Relaxed structures: P63/mmc K3As(0001) on Pm-3m SrTiO3(110)

4 cells of K3As(0001) on 5 of SrTiO3(110), with [11-20] along [1-10]; the film is strained by −2.1% and −4.1% in the plane and +1.1% along its normal. The learned potential PET-MAD placed the film on the substrate, for up to three pairs of terminations. DFT then relaxed up to 6 Å on each side of the interface, with the rest of the substrate held and the rest of the film rigid, and the same atoms of each slab alone.

The interface (20 As, 60 K, 105 O, 35 Sr and 35 Ti atoms), relaxed in r2SCAN+rVV10:
255
Lattice="0 5.5182 0 -19.5099 0 0 0 0 60.48" pbc="T T F"
O -17.556 4.438 7.441
O -13.654 4.438 7.441
O -9.752 4.438 7.441
O -5.85 4.438 7.441
O -1.948 4.438 7.441
O -19.508 2.602 8.347
O -15.606 2.602 8.347
O -11.704 2.602 8.347
O -7.802 2.602 8.347
O -3.9 2.602 8.347
Sr -15.606 0.075 8.523
Sr -11.704 0.075 8.523
Sr -7.802 0.075 8.523
Sr -3.901 0.075 8.523
Sr 0.001 0.075 8.523
Ti -17.558 3.034 8.47
Ti -13.656 3.034 8.47
Ti -9.754 3.034 8.47
Ti -5.852 3.034 8.47
Ti -1.95 3.034 8.47
O -17.558 1.203 9.76
O -13.656 1.203 9.76
O -9.754 1.203 9.76
O -5.852 1.203 9.76
O -1.95 1.203 9.76
O -17.559 3.964 10.02
O -13.657 3.964 10.02
O -9.755 3.964 10.02
O -5.854 3.964 10.02
O -1.951 3.964 10.02
Ti -17.557 0.065 11.247
Ti -13.655 0.065 11.247
Ti -9.753 0.065 11.247
Ti -5.851 0.065 11.247
Ti -1.949 0.065 11.247
Sr -15.607 2.793 11.293
Sr -11.705 2.793 11.293
Sr -7.803 2.793 11.293
Sr -3.901 2.793 11.293
Sr 0.001 2.793 11.293
O -15.608 5.502 11.255
O -11.706 5.502 11.255
O -7.804 5.502 11.255
O -3.902 5.502 11.255
O 0 5.502 11.255
O -17.559 1.38 12.64
O -13.657 1.38 12.64
O -9.755 1.38 12.64
O -5.853 1.38 12.64
O -1.951 1.38 12.64
O -17.559 4.139 12.64
O -13.657 4.139 12.64
O -9.755 4.139 12.64
O -5.853 4.139 12.64
O -1.951 4.139 12.64
Sr -15.608 0 14.019
Sr -11.706 0 14.019
Sr -7.804 0 14.019
Sr -3.902 0 14.019
Sr 0 0 14.019
Ti -17.559 2.759 14.019
O -15.608 2.759 14.019
Ti -13.657 2.759 14.019
O -11.706 2.759 14.019
Ti -9.755 2.759 14.019
O -7.804 2.759 14.019
Ti -5.853 2.759 14.019
O -3.902 2.759 14.019
Ti -1.951 2.759 14.019
O 0 2.759 14.019
O -17.559 1.38 15.399
O -13.657 1.38 15.399
O -9.755 1.38 15.399
O -5.853 1.38 15.399
O -1.951 1.38 15.399
O -17.559 4.139 15.399
O -13.657 4.139 15.399
O -9.755 4.139 15.399
O -5.853 4.139 15.399
O -1.951 4.139 15.399
Ti -17.559 0 16.778
O -15.608 0 16.778
Ti -13.657 0 16.778
O -11.706 0 16.778
Ti -9.755 0 16.778
O -7.804 0 16.778
Ti -5.853 0 16.778
O -3.902 0 16.778
Ti -1.951 0 16.778
O 0 0 16.778
Sr -15.608 2.759 16.778
Sr -11.706 2.759 16.778
Sr -7.804 2.759 16.778
Sr -3.902 2.759 16.778
Sr 0 2.759 16.778
O -17.559 1.38 18.158
O -13.657 1.38 18.158
O -9.755 1.38 18.158
O -5.853 1.38 18.158
O -1.951 1.38 18.158
O -17.559 4.139 18.158
O -13.657 4.139 18.158
O -9.755 4.139 18.158
O -5.853 4.139 18.158
O -1.951 4.139 18.158
Sr -15.608 0 19.537
Sr -11.706 0 19.537
Sr -7.804 0 19.537
Sr -3.902 0 19.537
Sr 0 0 19.537
Ti -17.559 2.759 19.537
O -15.608 2.759 19.537
Ti -13.657 2.759 19.537
O -11.706 2.759 19.537
Ti -9.755 2.759 19.537
O -7.804 2.759 19.537
Ti -5.853 2.759 19.537
O -3.902 2.759 19.537
Ti -1.951 2.759 19.537
O 0 2.759 19.537
O -17.568 4.176 20.897
O -13.656 4.165 20.901
O -9.749 4.16 20.908
O -5.85 4.152 20.926
O -1.954 4.165 20.912
O -17.546 1.422 21.026
O -13.666 1.412 21.023
O -9.746 1.412 21.016
O -5.848 1.407 21.025
O -1.971 1.417 21.021
Sr -11.707 2.746 22.216
Sr -7.808 2.745 22.224
Sr -0.001 2.748 22.202
Sr -15.597 2.752 22.244
Sr -3.91 2.75 22.23
Ti -17.55 0.02 22.298
Ti -13.659 0.017 22.307
Ti -9.756 0.018 22.293
Ti -5.858 0.015 22.3
Ti -1.953 0.019 22.289
O -11.698 5.485 22.333
O -7.799 5.472 22.344
O -0.01 5.504 22.33
O -15.61 5.451 22.365
O -3.907 5.459 22.362
O -17.62 3.884 23.544
O -13.608 3.883 23.555
O -9.748 3.89 23.574
O -5.873 3.901 23.62
O -1.933 3.897 23.583
O -17.56 1.108 23.906
O -13.656 1.106 23.9
O -9.741 1.117 23.89
O -5.854 1.124 23.913
O -1.97 1.126 23.903
Sr -0.001 5.465 24.935
Ti -17.541 2.872 25.021
Ti -13.653 2.881 25.048
Ti -9.782 2.858 25.048
Ti -1.943 2.853 25.043
Sr -7.811 5.446 24.976
Sr -11.701 5.463 24.959
Sr -3.908 5.464 24.972
O -15.609 2.553 25.126
Ti -5.864 2.848 25.077
Sr -15.598 5.466 25.051
O -11.698 2.472 25.235
O -7.815 2.444 25.311
O -3.902 2.492 25.279
O -0.01 2.451 25.29
O -17.569 4.231 26.191
O -9.768 4.204 26.231
O -1.937 4.199 26.249
O -13.63 4.252 26.188
O -5.88 4.168 26.303
K -19.391 3.458 27.871
K -7.974 3.2 27.993
K -3.838 3.627 28.04
K -12.181 3.95 28.364
K -15.851 4.348 29.351
K -10.851 1.461 30.446
K -1.187 1.493 30.517
As -14.059 1.575 30.47
K -6.115 4.589 30.494
As -4.441 1.746 30.691
As -9.351 4.267 30.785
As -18.994 4.327 30.86
K -17.227 1.577 31.848
K -7.684 1.648 32.138
K -12.732 4.326 32.095
K -2.799 4.38 32.118
K -14.198 1.608 34.018
K -4.443 1.608 34.018
K -19.076 4.367 34.018
K -9.32 4.367 34.018
As -17.471 1.612 35.737
K -10.951 1.61 35.735
As -7.716 1.612 35.737
K -1.196 1.61 35.735
K -15.828 4.369 35.735
As -12.593 4.371 35.737
K -6.073 4.369 35.735
As -2.838 4.371 35.737
K -14.199 1.61 37.454
K -4.444 1.61 37.454
K -19.077 4.369 37.454
K -9.322 4.369 37.454
K -17.445 1.61 39.157
K -7.69 1.61 39.157
K -12.567 4.369 39.157
K -2.813 4.369 39.157
As -14.171 1.61 40.875
K -10.938 1.609 40.874
As -4.416 1.61 40.875
K -1.183 1.609 40.874
As -19.049 4.369 40.875
K -15.816 4.368 40.874
As -9.294 4.369 40.875
K -6.061 4.368 40.874
K -17.445 1.609 42.592
K -7.69 1.609 42.592
K -12.567 4.368 42.592
K -2.812 4.368 42.592
K -14.198 1.608 44.297
K -4.443 1.608 44.297
K -19.076 4.367 44.297
K -9.32 4.367 44.297
As -17.471 1.612 46.015
K -10.951 1.61 46.013
As -7.716 1.612 46.015
K -1.196 1.61 46.013
K -15.828 4.369 46.013
As -12.593 4.371 46.015
K -6.073 4.369 46.013
As -2.838 4.371 46.015
K -14.199 1.61 47.732
K -4.444 1.61 47.732
K -19.077 4.369 47.732
K -9.322 4.369 47.732
K -17.436 1.608 49.464
K -7.681 1.608 49.464
K -12.558 4.367 49.464
K -2.803 4.367 49.464
As -14.158 1.605 51.191
K -10.92 1.607 51.199
As -4.403 1.605 51.191
K -1.165 1.607 51.199
As -19.035 4.364 51.191
K -15.798 4.366 51.199
As -9.28 4.364 51.191
K -6.043 4.366 51.199
K -17.458 1.607 52.995
K -7.703 1.607 52.995
K -12.581 4.366 52.995
K -2.826 4.366 52.995

The strained slab of P63/mmc K3As(0001) alone (20 As and 60 K atoms), relaxed in r2SCAN+rVV10:
80
Lattice="0 5.5182 0 -19.5099 0 0 0 0 38.4" pbc="T T F"
K -18.155 1.616 7.067
K -8.377 1.623 7.062
K -12.296 4.348 7.204
K -2.532 4.357 7.208
K -6.04 4.372 8.338
K -15.804 4.382 8.371
As -19.072 4.367 8.911
As -9.308 4.378 8.902
As -14.12 1.621 8.989
As -4.364 1.615 8.983
K -10.936 1.614 9.583
K -1.184 1.598 9.621
K -17.216 1.619 10.537
K -7.46 1.622 10.544
K -12.856 4.379 10.641
K -3.134 4.38 10.632
K -14.204 1.621 12.361
K -4.449 1.621 12.361
K -19.082 4.38 12.361
K -9.327 4.38 12.361
As -17.477 1.625 14.079
K -10.957 1.623 14.077
As -7.722 1.625 14.079
K -1.202 1.623 14.077
K -15.835 4.382 14.077
As -12.599 4.384 14.079
K -6.08 4.382 14.077
As -2.844 4.384 14.079
K -14.206 1.623 15.796
K -4.451 1.623 15.796
K -19.083 4.382 15.796
K -9.328 4.382 15.796
K -17.451 1.623 17.499
K -7.696 1.623 17.499
K -12.574 4.382 17.499
K -2.819 4.382 17.499
As -14.177 1.623 19.218
K -10.944 1.622 19.216
As -4.422 1.623 19.218
K -1.189 1.622 19.216
As -19.055 4.382 19.218
K -15.822 4.381 19.216
As -9.3 4.382 19.218
K -6.067 4.381 19.216
K -17.451 1.622 20.935
K -7.696 1.622 20.935
K -12.573 4.381 20.935
K -2.818 4.381 20.935
K -14.204 1.621 22.639
K -4.449 1.621 22.639
K -19.082 4.38 22.639
K -9.327 4.38 22.639
As -17.477 1.625 24.358
K -10.957 1.623 24.356
As -7.722 1.625 24.358
K -1.202 1.623 24.356
K -15.835 4.382 24.356
As -12.599 4.384 24.358
K -6.08 4.382 24.356
As -2.844 4.384 24.358
K -14.206 1.623 26.075
K -4.451 1.623 26.075
K -19.083 4.382 26.075
K -9.328 4.382 26.075
K -17.442 1.621 27.806
K -7.687 1.621 27.806
K -12.564 4.38 27.806
K -2.809 4.38 27.806
As -14.164 1.618 29.533
K -10.926 1.62 29.541
As -4.409 1.618 29.533
K -1.171 1.62 29.541
As -19.042 4.377 29.533
K -15.804 4.379 29.541
As -9.287 4.377 29.533
K -6.049 4.379 29.541
K -17.465 1.62 31.338
K -7.71 1.62 31.338
K -12.587 4.379 31.338
K -2.832 4.379 31.338
